Relaxed structures: P63/mmc Ti(0001) on I4/m Hf5Te4(100)

11 cells of Ti(0001) on 2 of Hf5Te4(100), with [5-4-10] along [001]; the film is strained by +2.4% and −3.9% in the plane and +0.1% along its normal. The learned potential PET-MAD placed the film on the substrate, for up to three pairs of terminations. DFT then relaxed up to 6 Å on each side of the interface, with the rest of the substrate held and the rest of the film rigid, and the same atoms of each slab alone.

The interface (Hf30Te24Ti55), relaxed in r2SCAN+rVV10:
109
Lattice="7.5469 0 0 0 10.664 0 0 0 40.32" pbc="T T F"
Te 0.001 0.591 6.57
Te 3.774 0.591 6.57
Hf 1.885 9.455 7.816
Hf 5.659 9.455 7.816
Hf 1.886 1.829 8.399
Hf 5.66 1.829 8.399
Te 0.001 7.634 9.031
Te 3.774 7.634 9.031
Hf 3.771 0.004 9.711
Hf 7.545 0.004 9.711
Te 0 3.125 10.157
Te 3.773 3.125 10.157
Hf 1.888 8.607 11.058
Hf 5.661 8.607 11.058
Hf 1.888 1.445 11.665
Hf 5.662 1.445 11.665
Te 1.887 5.873 11.965
Te 5.66 5.873 11.965
Te 0 10.116 12.693
Te 3.774 10.116 12.693
Hf 0 3.924 12.961
Hf 3.774 3.924 12.961
Hf 0 7.357 13.578
Hf 3.773 7.357 13.578
Te 1.887 2.293 14.438
Te 5.66 2.293 14.438
Hf 1.887 5.332 14.986
Hf 5.66 5.332 14.986
Te 1.887 8.371 15.534
Te 5.66 8.371 15.534
Hf 0 3.307 16.394
Hf 3.774 3.307 16.394
Hf 0 6.74 17.011
Hf 3.774 6.74 17.011
Te 0 0.548 17.279
Te 3.773 0.548 17.279
Te 1.883 4.8 17.997
Te 5.663 4.789 18.003
Hf 1.909 9.206 18.328
Hf 5.626 9.194 18.314
Hf 5.671 2.049 18.888
Hf 1.861 2.071 18.875
Te 7.537 7.553 19.766
Te 3.787 7.539 19.883
Hf 3.727 0.001 20.241
Hf 7.546 10.646 20.223
Te 3.755 3.14 20.831
Te 0.001 3.103 20.94
Hf 1.771 8.33 21.866
Hf 5.814 8.156 21.975
Hf 5.548 1.489 22.339
Hf 1.97 1.583 22.505
Te 3.774 9.954 22.954
Te 7.508 10.216 22.975
Ti 7.5 4.152 24.305
Ti 0.501 7.357 24.544
Ti 2.711 5.293 24.562
Ti 4.799 3.351 24.672
Ti 5.48 6.373 24.665
Ti 3.25 7.95 24.74
Ti 5.861 9.214 24.824
Ti 6.899 1.544 24.927
Ti 1.658 10.147 25.009
Ti 4.14 0.779 25.122
Ti 2.014 2.49 25.094
Ti 1 5.584 26.711
Ti 5.917 4.72 26.831
Ti 3.18 3.799 27.015
Ti 3.768 6.506 27.01
Ti 6.448 7.556 27.034
Ti 1.633 8.369 27.032
Ti 4.246 9.399 27.046
Ti 7.068 10.43 27.043
Ti 0.298 2.868 27.108
Ti 2.292 0.809 27.225
Ti 5.156 1.892 27.198
Ti 4.092 0.5 29.36
Ti 6.837 1.469 29.36
Ti 2.034 2.439 29.36
Ti 4.778 3.408 29.36
Ti 7.523 4.378 29.36
Ti 2.72 5.347 29.36
Ti 5.465 6.317 29.36
Ti 0.662 7.286 29.36
Ti 3.406 8.255 29.36
Ti 6.151 9.225 29.36
Ti 1.348 10.195 29.36
Ti 2.357 0.748 31.715
Ti 5.101 1.717 31.715
Ti 0.298 2.686 31.715
Ti 3.043 3.656 31.715
Ti 5.787 4.625 31.715
Ti 0.985 5.595 31.715
Ti 3.729 6.564 31.715
Ti 6.473 7.534 31.715
Ti 1.671 8.503 31.715
Ti 4.415 9.473 31.715
Ti 7.159 10.442 31.715
Ti 4.046 0.477 33.895
Ti 6.79 1.446 33.895
Ti 1.988 2.416 33.895
Ti 4.732 3.385 33.895
Ti 7.476 4.354 33.895
Ti 2.674 5.324 33.895
Ti 5.418 6.293 33.895
Ti 0.616 7.263 33.895
Ti 3.36 8.232 33.895
Ti 6.104 9.202 33.895
Ti 1.302 10.171 33.895

The strained slab of P63/mmc Ti(0001) alone (Ti55), relaxed in r2SCAN+rVV10:
55
Lattice="7.5469 0 0 0 10.664 0 0 0 22.4" pbc="T T F"
Ti 4.058 0.505 6.682
Ti 6.802 1.473 6.681
Ti 1.999 2.442 6.678
Ti 4.744 3.409 6.679
Ti 7.489 4.382 6.678
Ti 2.686 5.352 6.682
Ti 5.43 6.322 6.682
Ti 0.627 7.288 6.68
Ti 3.372 8.257 6.678
Ti 6.117 9.229 6.68
Ti 1.313 10.199 6.682
Ti 2.343 0.768 8.843
Ti 5.088 1.737 8.844
Ti 0.285 2.707 8.841
Ti 3.03 3.675 8.841
Ti 5.774 4.644 8.84
Ti 0.97 5.613 8.843
Ti 3.715 6.585 8.844
Ti 6.461 7.554 8.843
Ti 1.659 8.522 8.84
Ti 4.401 9.491 8.84
Ti 7.146 10.461 8.843
Ti 4.084 0.511 11.203
Ti 6.828 1.48 11.203
Ti 2.026 2.45 11.203
Ti 4.77 3.419 11.203
Ti 7.514 4.388 11.203
Ti 2.712 5.358 11.203
Ti 5.456 6.327 11.203
Ti 0.653 7.297 11.203
Ti 3.398 8.266 11.203
Ti 6.142 9.236 11.203
Ti 1.339 10.205 11.203
Ti 2.348 0.758 13.558
Ti 5.093 1.728 13.558
Ti 0.29 2.697 13.558
Ti 3.034 3.667 13.558
Ti 5.779 4.636 13.558
Ti 0.976 5.605 13.558
Ti 3.72 6.575 13.558
Ti 6.465 7.544 13.558
Ti 1.662 8.514 13.558
Ti 4.407 9.483 13.558
Ti 7.151 10.453 13.558
Ti 4.037 0.487 15.737
Ti 6.782 1.457 15.737
Ti 1.979 2.426 15.737
Ti 4.723 3.396 15.737
Ti 7.468 4.365 15.737
Ti 2.665 5.335 15.737
Ti 5.41 6.304 15.737
Ti 0.607 7.274 15.737
Ti 3.351 8.243 15.737
Ti 6.096 9.213 15.737
Ti 1.293 10.182 15.737
